Relaxed structures: P-3m1 Ge2As2Te5(0001) on P63/mmc BaAgSb(0001)

8 cells of Ge2As2Te5(0001) on 6 of BaAgSb(0001), with [11-20] along [01-10]; the film is strained by +2.1% and +2.1% in the plane and −1.7% along its normal. The learned potential PET-MAD placed the film on the substrate, for up to three pairs of terminations. DFT then relaxed up to 6 Å on each side of the interface, with the rest of the substrate held and the rest of the film rigid, and the same atoms of each slab alone.

The interface (30 Ag, 32 As, 30 Ba, 32 Ge, 30 Sb and 80 Te atoms), relaxed in r2SCAN+rVV10:
234
Lattice="-7.2661 -4.1951 0 7.2661 -12.5853 0 0 0 69.12" pbc="T T F"
Ba 7.148 -12.65 6.881
Ba 4.726 -8.455 6.881
Ba 2.304 -4.26 6.881
Sb 0.002 -13.981 8.667
Ag 0.064 -11.15 8.708
Sb -2.42 -9.786 8.667
Ag -2.358 -6.955 8.708
Sb -4.843 -5.591 8.667
Ag -4.78 -2.76 8.708
Ag 4.799 -11.213 8.948
Sb 2.432 -9.781 8.907
Ag 2.377 -7.018 8.948
Sb 0.01 -5.586 8.907
Ag -0.045 -2.823 8.948
Sb -2.412 -1.391 8.907
Ba 0.022 -16.766 11.128
Ba -2.4 -12.571 11.128
Ba 2.393 -12.599 11.074
Ba -4.822 -8.376 11.128
Ba -0.029 -8.404 11.074
Ba -2.451 -4.209 11.074
Ag 0 -13.984 13.414
Sb 0 -11.187 13.414
Sb 4.844 -11.187 13.414
Ag -2.422 -9.789 13.414
Ag 2.422 -9.789 13.414
Sb -2.422 -6.992 13.414
Sb 2.422 -6.992 13.414
Ag -4.844 -5.593 13.414
Ag 0 -5.594 13.414
Sb -4.844 -2.797 13.414
Sb 0 -2.797 13.414
Ag -2.422 -1.398 13.414
Ba 2.422 -12.585 15.716
Ba 0 -8.39 15.716
Ba 4.844 -8.39 15.716
Ba -2.422 -4.195 15.716
Ba 2.422 -4.195 15.716
Ba 0 0 15.716
Sb 0 -13.984 18.019
Ag 0 -11.187 18.019
Ag 4.844 -11.187 18.019
Sb -2.422 -9.789 18.019
Sb 2.422 -9.789 18.019
Ag -2.422 -6.992 18.019
Ag 2.422 -6.992 18.019
Sb -4.844 -5.593 18.019
Sb 0 -5.594 18.019
Ag -4.844 -2.797 18.019
Ag 0 -2.797 18.019
Sb -2.422 -1.398 18.019
Ba 2.422 -12.585 20.321
Ba 0 -8.39 20.321
Ba 4.844 -8.39 20.321
Ba -2.422 -4.195 20.321
Ba 2.422 -4.195 20.321
Ba 0 0 20.321
Ag 0 -13.984 22.623
Sb 0 -11.187 22.623
Sb 4.844 -11.187 22.623
Ag -2.422 -9.789 22.623
Ag 2.422 -9.789 22.623
Sb -2.422 -6.992 22.623
Sb 2.422 -6.992 22.623
Ag -4.844 -5.593 22.623
Ag 0 -5.594 22.623
Sb -4.844 -2.797 22.623
Sb 0 -2.797 22.623
Ag -2.422 -1.398 22.623
Ba 2.434 -12.574 24.929
Ba 0.017 -8.394 24.914
Ba -2.413 -4.175 24.914
Ba 4.789 -8.414 24.98
Ba 2.416 -4.189 24.974
Ba -0.017 -0.02 24.986
Sb -0.05 -14.011 27.1
Ag -0.05 -11.2 27.14
Ag 2.409 -15.375 27.206
Sb -2.452 -9.79 27.16
Ag -2.409 -6.987 27.167
Sb 0.046 -5.609 27.211
Sb 4.826 -13.95 27.296
Sb 2.385 -9.8 27.34
Sb -4.798 -5.57 27.251
Ag 0.09 -2.733 27.299
Ag 4.836 -11.158 27.418
Ag 2.468 -6.996 27.384
Ba -2.212 -4.14 29.292
Ba 2.096 -12.665 29.39
Ba -0.16 -8.443 29.383
Te -3.371 -8.42 31.979
Te 0.036 -2.223 32.025
Te 0.29 -14.682 32.082
Te 0.244 -10.681 32.05
Te 3.792 -8.395 32.05
Te 0.194 -6.276 32.112
Te 3.997 -12.598 32.197
Te -3.592 -4.315 32.304
As 1.284 -12.591 33.642
As -2.465 -10.403 33.569
As 1.272 -8.256 33.622
As -2.471 -6.361 33.642
As 4.807 -10.258 33.716
As -6.009 -3.973 33.727
As 1.114 -4.04 33.657
As -2.243 -1.985 33.657
Te -0.975 -12.588 35.433
Te 2.647 -10.478 35.434
Te -0.98 -8.434 35.418
Te -4.663 -6.357 35.433
Te 2.632 -6.336 35.371
Te -1 -4.225 35.435
Te 2.61 -14.708 35.464
Te 6.233 -12.605 35.465
Ge 0.057 -14.601 37.154
Ge 3.69 -12.503 37.154
Ge 0.057 -10.406 37.154
Ge -3.576 -8.308 37.154
Ge 3.69 -8.308 37.154
Ge 0.057 -6.211 37.154
Ge -3.576 -4.113 37.154
Ge 0.057 -2.015 37.154
Te 1.425 -12.619 38.903
Te -2.208 -10.521 38.903
Te 5.058 -10.521 38.903
Te 1.425 -8.424 38.903
Te -2.208 -6.326 38.903
Te -5.841 -4.228 38.903
Te 1.425 -4.228 38.903
Te -2.208 -2.131 38.903
Ge 2.482 -14.599 40.665
Ge -1.151 -12.501 40.665
Ge 6.115 -12.501 40.665
Ge 2.482 -10.404 40.665
Ge -1.151 -8.306 40.665
Ge -4.784 -6.208 40.665
Ge 2.482 -6.209 40.665
Ge -1.151 -4.111 40.665
Te 0.188 -14.7 42.328
Te 3.821 -12.603 42.328
Te 0.188 -10.505 42.328
Te -3.445 -8.407 42.328
Te 3.821 -8.407 42.328
Te 0.188 -6.31 42.328
Te -3.445 -4.212 42.328
Te 0.188 -2.115 42.328
As 1.262 -12.463 44.185
As -2.371 -10.366 44.185
As 4.895 -10.366 44.185
As 1.262 -8.268 44.185
As -2.371 -6.171 44.185
As -6.004 -4.073 44.185
As 1.262 -4.073 44.185
As -2.371 -1.975 44.185
Te 2.605 -14.689 45.68
Te -1.028 -12.591 45.68
Te 6.238 -12.591 45.68
Te 2.605 -10.493 45.68
Te -1.028 -8.396 45.68
Te -4.661 -6.298 45.68
Te 2.605 -6.298 45.68
Te -1.028 -4.201 45.68
Te 0.183 -14.702 48.737
Te 3.816 -12.604 48.737
Te 0.183 -10.507 48.737
Te -3.45 -8.409 48.737
Te 3.816 -8.409 48.737
Te 0.183 -6.312 48.737
Te -3.45 -4.214 48.737
Te 0.183 -2.117 48.737
As 1.239 -12.514 50.236
As -2.394 -10.417 50.236
As 4.872 -10.417 50.236
As 1.239 -8.319 50.236
As -2.394 -6.222 50.236
As -6.027 -4.124 50.236
As 1.239 -4.124 50.236
As -2.394 -2.027 50.236
Te 2.61 -14.696 52.093
Te -1.023 -12.598 52.093
Te 6.243 -12.598 52.093
Te 2.61 -10.501 52.093
Te -1.023 -8.403 52.093
Te -4.656 -6.306 52.093
Te 2.61 -6.306 52.093
Te -1.023 -4.208 52.093
Ge 0.057 -14.601 53.757
Ge 3.69 -12.503 53.757
Ge 0.057 -10.406 53.757
Ge -3.576 -8.308 53.757
Ge 3.69 -8.308 53.757
Ge 0.057 -6.211 53.757
Ge -3.576 -4.113 53.757
Ge 0.057 -2.015 53.757
Te 1.425 -12.619 55.505
Te -2.208 -10.521 55.505
Te 5.058 -10.521 55.505
Te 1.425 -8.424 55.505
Te -2.208 -6.326 55.505
Te -5.841 -4.228 55.505
Te 1.425 -4.228 55.505
Te -2.208 -2.131 55.505
Ge 2.482 -14.599 57.268
Ge -1.151 -12.501 57.268
Ge 6.115 -12.501 57.268
Ge 2.482 -10.404 57.268
Ge -1.151 -8.306 57.268
Ge -4.784 -6.208 57.268
Ge 2.482 -6.209 57.268
Ge -1.151 -4.111 57.268
Te 0.195 -14.698 58.928
Te 3.828 -12.6 58.928
Te 0.195 -10.503 58.928
Te -3.438 -8.405 58.928
Te 3.828 -8.405 58.928
Te 0.195 -6.307 58.928
Te -3.438 -4.21 58.928
Te 0.195 -2.112 58.928
As 1.259 -12.447 60.749
As -2.374 -10.349 60.749
As 4.892 -10.349 60.749
As 1.259 -8.252 60.749
As -2.374 -6.154 60.749
As -6.007 -4.057 60.749
As 1.259 -4.057 60.749
As -2.374 -1.959 60.749
Te 2.614 -14.696 62.273
Te -1.019 -12.598 62.273
Te 6.247 -12.598 62.273
Te 2.614 -10.501 62.273
Te -1.019 -8.403 62.273
Te -4.652 -6.306 62.273
Te 2.614 -6.306 62.273
Te -1.019 -4.208 62.273

The strained slab of P-3m1 Ge2As2Te5(0001) alone (32 As, 32 Ge and 80 Te atoms), relaxed in r2SCAN+rVV10:
144
Lattice="-7.2661 -4.1951 0 7.2661 -12.5853 0 0 0 43.2" pbc="T T F"
Te 0.197 -14.706 6.508
Te 3.83 -12.608 6.508
Te 0.194 -10.513 6.509
Te -3.441 -8.416 6.508
Te 3.826 -8.416 6.507
Te 0.194 -6.318 6.508
Te -3.441 -4.221 6.509
Te 0.193 -2.123 6.508
As 1.21 -12.497 8.021
As -2.425 -10.4 8.021
As 4.842 -10.399 8.021
As 1.21 -8.302 8.021
As -2.427 -6.206 8.022
As -6.049 -4.103 8.021
As 1.208 -4.108 8.02
As -2.417 -2.005 8.021
Te 2.63 -14.718 9.852
Te -1.003 -12.62 9.853
Te 6.262 -12.621 9.852
Te 2.63 -10.522 9.853
Te -1.004 -8.426 9.852
Te -4.637 -6.328 9.853
Te 2.629 -6.327 9.853
Te -1.004 -4.23 9.853
Ge 0.054 -14.598 11.548
Ge 3.687 -12.5 11.548
Ge 0.054 -10.403 11.548
Ge -3.579 -8.305 11.548
Ge 3.687 -8.305 11.548
Ge 0.054 -6.208 11.548
Ge -3.579 -4.11 11.548
Ge 0.054 -2.012 11.548
Te 1.422 -12.616 13.296
Te -2.211 -10.518 13.296
Te 5.055 -10.518 13.296
Te 1.422 -8.421 13.296
Te -2.211 -6.323 13.296
Te -5.844 -4.225 13.296
Te 1.422 -4.225 13.296
Te -2.211 -2.128 13.296
Ge 2.479 -14.596 15.059
Ge -1.154 -12.498 15.059
Ge 6.112 -12.498 15.059
Ge 2.479 -10.401 15.059
Ge -1.154 -8.303 15.059
Ge -4.787 -6.205 15.059
Ge 2.479 -6.206 15.059
Ge -1.154 -4.108 15.059
Te 0.185 -14.697 16.721
Te 3.818 -12.6 16.721
Te 0.185 -10.502 16.721
Te -3.448 -8.404 16.721
Te 3.818 -8.404 16.721
Te 0.185 -6.307 16.721
Te -3.448 -4.209 16.721
Te 0.185 -2.112 16.721
As 1.259 -12.46 18.578
As -2.374 -10.363 18.578
As 4.892 -10.363 18.578
As 1.259 -8.265 18.578
As -2.374 -6.168 18.578
As -6.007 -4.07 18.578
As 1.259 -4.07 18.578
As -2.374 -1.972 18.578
Te 2.602 -14.686 20.073
Te -1.031 -12.588 20.073
Te 6.235 -12.588 20.073
Te 2.602 -10.49 20.073
Te -1.031 -8.393 20.073
Te -4.664 -6.295 20.073
Te 2.602 -6.295 20.073
Te -1.031 -4.198 20.073
Te 0.18 -14.699 23.13
Te 3.813 -12.601 23.13
Te 0.18 -10.504 23.13
Te -3.453 -8.406 23.13
Te 3.813 -8.406 23.13
Te 0.18 -6.309 23.13
Te -3.453 -4.211 23.13
Te 0.18 -2.114 23.13
As 1.236 -12.511 24.629
As -2.397 -10.414 24.629
As 4.869 -10.414 24.629
As 1.236 -8.316 24.629
As -2.397 -6.219 24.629
As -6.03 -4.121 24.629
As 1.236 -4.121 24.629
As -2.397 -2.024 24.629
Te 2.607 -14.693 26.486
Te -1.026 -12.595 26.486
Te 6.24 -12.595 26.486
Te 2.607 -10.498 26.486
Te -1.026 -8.4 26.486
Te -4.659 -6.303 26.486
Te 2.607 -6.303 26.486
Te -1.026 -4.205 26.486
Ge 0.054 -14.598 28.151
Ge 3.687 -12.5 28.151
Ge 0.054 -10.403 28.151
Ge -3.579 -8.305 28.151
Ge 3.687 -8.305 28.151
Ge 0.054 -6.208 28.151
Ge -3.579 -4.11 28.151
Ge 0.054 -2.012 28.151
Te 1.422 -12.616 29.899
Te -2.211 -10.518 29.899
Te 5.055 -10.518 29.899
Te 1.422 -8.421 29.899
Te -2.211 -6.323 29.899
Te -5.844 -4.225 29.899
Te 1.422 -4.225 29.899
Te -2.211 -2.128 29.899
Ge 2.479 -14.596 31.662
Ge -1.154 -12.498 31.662
Ge 6.112 -12.498 31.662
Ge 2.479 -10.401 31.662
Ge -1.154 -8.303 31.662
Ge -4.787 -6.205 31.662
Ge 2.479 -6.206 31.662
Ge -1.154 -4.108 31.662
Te 0.192 -14.695 33.321
Te 3.825 -12.597 33.321
Te 0.192 -10.5 33.321
Te -3.441 -8.402 33.321
Te 3.825 -8.402 33.321
Te 0.192 -6.304 33.321
Te -3.441 -4.207 33.321
Te 0.192 -2.109 33.321
As 1.256 -12.444 35.143
As -2.377 -10.346 35.143
As 4.889 -10.346 35.143
As 1.256 -8.249 35.143
As -2.377 -6.151 35.143
As -6.01 -4.054 35.143
As 1.256 -4.054 35.143
As -2.377 -1.956 35.143
Te 2.611 -14.693 36.666
Te -1.022 -12.595 36.666
Te 6.244 -12.595 36.666
Te 2.611 -10.498 36.666
Te -1.022 -8.4 36.666
Te -4.656 -6.303 36.666
Te 2.611 -6.303 36.666
Te -1.022 -4.205 36.666
